Relaxed structures: P63/mmc V2AlC(0001) on P42/nmc ZrO2(001)

9 cells of V2AlC(0001) on 5 of ZrO2(001), with [1-100] along [110]; the film is strained by +1.9% and −1.9% in the plane and +0.0% along its normal. The learned potential PET-MAD placed the film on the substrate, for up to three pairs of terminations. DFT then relaxed up to 6 Å on each side of the interface, with the rest of the substrate held and the rest of the film rigid, and the same atoms of each slab alone.

The interface (18 Al, 18 C, 70 O, 36 V and 35 Zr atoms), relaxed in r2SCAN+rVV10:
177
Lattice="3.5958 3.5958 0 -10.7875 7.1917 0 0 0 43.2" pbc="T T F"
O -1.817 3.604 6.594
O 1.779 3.603 6.594
O -9.008 7.199 6.594
O -5.412 7.199 6.594
O -1.817 7.199 6.594
Zr -1.815 1.804 7.542
Zr 1.781 1.804 7.542
Zr -5.411 5.4 7.542
Zr -1.815 5.4 7.542
Zr -5.411 8.995 7.542
O -0.016 1.808 8.479
O -7.208 5.404 8.479
O -3.612 5.404 8.479
O -0.016 5.404 8.479
O -7.208 9 8.479
O -1.815 3.605 9.211
O 1.781 3.605 9.211
O -9.006 7.201 9.211
O -5.41 7.201 9.211
O -1.815 7.201 9.211
Zr -3.615 3.597 10.181
Zr -0.019 3.597 10.181
Zr 3.577 3.597 10.181
Zr -7.211 7.193 10.181
Zr -3.615 7.193 10.181
O -0.006 1.799 11.187
O -7.198 5.395 11.187
O -3.602 5.395 11.187
O -0.007 5.395 11.187
O -7.198 8.991 11.187
O -1.8 3.596 11.791
O 1.796 3.596 11.791
O -8.991 7.192 11.791
O -5.395 7.192 11.791
O -1.799 7.192 11.791
Zr -1.798 1.798 12.801
Zr 1.798 1.798 12.801
Zr -5.394 5.394 12.801
Zr -1.798 5.394 12.801
Zr -5.394 8.99 12.801
O 0 1.798 13.842
O -7.192 5.394 13.842
O -3.596 5.394 13.842
O 0 5.394 13.842
O -7.192 8.99 13.842
O -5.394 3.596 14.36
O -1.798 3.596 14.36
O 1.798 3.596 14.36
O -8.99 7.192 14.36
O -5.394 7.192 14.36
Zr 0 0 15.401
Zr -3.596 3.596 15.401
Zr 0 3.596 15.401
Zr -7.192 7.192 15.401
Zr -3.596 7.192 15.401
O 0 1.798 16.442
O -7.192 5.394 16.442
O -3.596 5.394 16.442
O 0 5.394 16.442
O -7.192 8.99 16.442
O -5.394 3.596 16.961
O -1.798 3.596 16.961
O 1.798 3.596 16.961
O -8.99 7.192 16.961
O -5.394 7.192 16.961
Zr -1.798 1.798 18.002
Zr 1.798 1.798 18.002
Zr -5.394 5.394 18.002
Zr -1.798 5.394 18.002
Zr -5.394 8.99 18.002
O -0.015 1.731 19.036
O -7.18 9.036 19.048
O -7.194 5.362 19.097
O -3.595 5.404 19.052
O 0 5.401 19.072
O -5.387 3.598 19.503
O 1.758 3.567 19.536
O -8.951 7.202 19.468
O -1.786 3.599 19.559
O -5.407 7.184 19.557
Zr 0.012 0.014 20.538
Zr -3.624 3.637 20.565
Zr 0.002 3.666 20.628
Zr -7.202 7.172 20.562
Zr -3.579 7.231 20.655
O 0.061 1.838 21.606
O -7.195 8.923 21.649
O -3.564 5.367 21.658
O 0.071 5.483 21.732
O -7.156 5.5 21.792
O -9.101 7.179 21.931
O -1.87 7.239 22.003
O 1.862 3.629 22.102
O -1.681 3.654 22.158
O -5.245 7.244 22.165
Zr -8.92 8.943 22.965
Zr -1.732 1.853 23.098
Zr -5.304 5.416 23.119
Zr -1.705 5.466 23.136
Zr -5.389 9.062 23.153
O -7.377 9.882 24.24
O 0.305 2.028 24.283
O -4.337 3.414 24.317
O -3.492 6.018 24.294
O -8.306 7.282 24.339
V 1.692 3.28 25.644
V -3.09 4.469 25.614
V -0.247 5.427 25.608
V -2.281 7.298 25.628
V -9.851 7.689 25.642
V -7.055 8.434 25.628
V -1.006 2.509 25.688
V -7.812 5.787 25.655
V -4.941 6.525 25.666
C 0.127 3.743 26.745
C -0.699 0.889 26.756
C -2.644 2.904 26.781
C -4.646 4.918 26.774
C -1.849 5.724 26.757
C -6.61 6.891 26.779
C -3.849 7.736 26.786
C -8.655 8.901 26.759
C -5.839 9.681 26.767
V -1.461 4.124 27.839
V 1.323 4.901 27.848
V -7.464 10.078 27.841
V 0.52 2.083 27.864
V -4.26 3.318 27.891
V -6.24 5.306 27.854
V -3.444 6.103 27.887
V -8.265 7.304 27.874
V -5.453 8.11 27.859
Al -1.08 2.49 30.029
Al 1.717 3.289 30.029
Al -3.078 4.488 30.029
Al -0.281 5.287 30.029
Al -7.872 5.686 30.029
Al -5.075 6.485 30.029
Al -2.279 7.284 30.029
Al -9.87 7.684 30.029
Al -7.073 8.483 30.029
V 0.53 2.103 32.177
V -4.264 3.301 32.177
V -1.467 4.1 32.177
V 1.329 4.899 32.177
V -6.262 5.299 32.177
V -3.465 6.098 32.177
V -8.26 7.297 32.177
V -5.463 8.095 32.177
V -7.461 10.093 32.177
C -0.665 0.908 33.31
C -2.663 2.906 33.31
C 0.134 3.705 33.31
C -4.661 4.903 33.31
C -1.864 5.702 33.31
C -6.658 6.901 33.31
C -3.862 7.7 33.31
C -8.656 8.899 33.31
C -5.859 9.698 33.31
V -1.062 2.508 34.432
V 1.735 3.307 34.432
V -3.06 4.506 34.432
V -0.263 5.305 34.432
V -7.854 5.705 34.432
V -5.058 6.504 34.432
V -2.261 7.303 34.432
V -9.852 7.702 34.432
V -7.055 8.501 34.432
Al 0.548 2.118 36.635
Al -4.246 3.317 36.635
Al -1.449 4.116 36.635
Al 1.347 4.915 36.635
Al -6.244 5.314 36.635
Al -3.447 6.113 36.635
Al -8.242 7.312 36.635
Al -5.445 8.111 36.635
Al -7.442 10.109 36.635

The strained slab of P63/mmc V2AlC(0001) alone (18 Al, 18 C and 36 V atoms), relaxed in r2SCAN+rVV10:
72
Lattice="3.5958 3.5958 0 -10.7875 7.1917 0 0 0 24" pbc="T T F"
V -1.069 2.537 6.51
V 1.728 3.336 6.51
V -3.067 4.534 6.51
V -0.27 5.333 6.51
V -7.861 5.733 6.51
V -5.064 6.532 6.51
V -2.268 7.331 6.51
V -9.859 7.731 6.51
V -7.062 8.53 6.51
C -0.676 0.931 7.554
C -2.674 2.929 7.554
C 0.123 3.728 7.554
C -4.672 4.927 7.554
C -1.875 5.726 7.554
C -6.67 6.925 7.554
C -3.873 7.724 7.554
C -8.667 8.922 7.554
C -5.871 9.721 7.554
V 0.519 2.127 8.707
V -4.276 3.326 8.707
V -1.479 4.125 8.707
V 1.318 4.924 8.707
V -6.274 5.323 8.707
V -3.477 6.122 8.707
V -8.271 7.321 8.707
V -5.475 8.12 8.707
V -7.472 10.118 8.707
Al -1.098 2.508 10.873
Al 1.699 3.307 10.873
Al -3.096 4.506 10.873
Al -0.299 5.305 10.873
Al -7.89 5.704 10.873
Al -5.093 6.504 10.873
Al -2.297 7.303 10.873
Al -9.888 7.702 10.873
Al -7.091 8.501 10.873
V 0.512 2.121 13.021
V -4.282 3.319 13.021
V -1.486 4.118 13.021
V 1.311 4.917 13.021
V -6.28 5.317 13.021
V -3.483 6.116 13.021
V -8.278 7.315 13.021
V -5.481 8.114 13.021
V -7.479 10.111 13.021
C -0.684 0.926 14.154
C -2.681 2.924 14.154
C 0.116 3.723 14.154
C -4.679 4.921 14.154
C -1.882 5.721 14.154
C -6.677 6.919 14.154
C -3.88 7.718 14.154
C -8.674 8.917 14.154
C -5.878 9.716 14.154
V -1.08 2.526 15.276
V 1.717 3.325 15.276
V -3.078 4.524 15.276
V -0.281 5.323 15.276
V -7.872 5.723 15.276
V -5.076 6.522 15.276
V -2.279 7.321 15.276
V -9.87 7.72 15.276
V -7.073 8.52 15.276
Al 0.53 2.136 17.479
Al -4.264 3.335 17.479
Al -1.468 4.134 17.479
Al 1.329 4.933 17.479
Al -6.262 5.332 17.479
Al -3.465 6.131 17.479
Al -8.26 7.33 17.479
Al -5.463 8.129 17.479
Al -7.461 10.127 17.479
